Relaxed crystal structures

Ga2Zr5N3 (R-3m), relaxed in r2SCAN:
{"group": "R-3m", "cell": {"a": 3.247, "c": 50.156}, "sites": [["Ga", "6c", 0, 0, 0.0967], ["Zr", "3a", 0, 0, 0], ["Zr", "6c", 0, 0, 0.192], ["Zr", "6c", 0, 0, 0.2809], ["N", "3b", 0, 0, 0.5], ["N", "6c", 0, 0, 0.3593]]}

GaV3N2 (P63/mmc), relaxed in r2SCAN:
{"group": "P6_3/mmc", "cell": {"a": 2.92, "c": 17.755}, "sites": [["Ga", "2b", 0, 0, 0.25], ["V", "2a", 0, 0, 0], ["V", "4f", "1/3", "2/3", 0.1299], ["N", "4f", "1/3", "2/3", 0.5676]]}
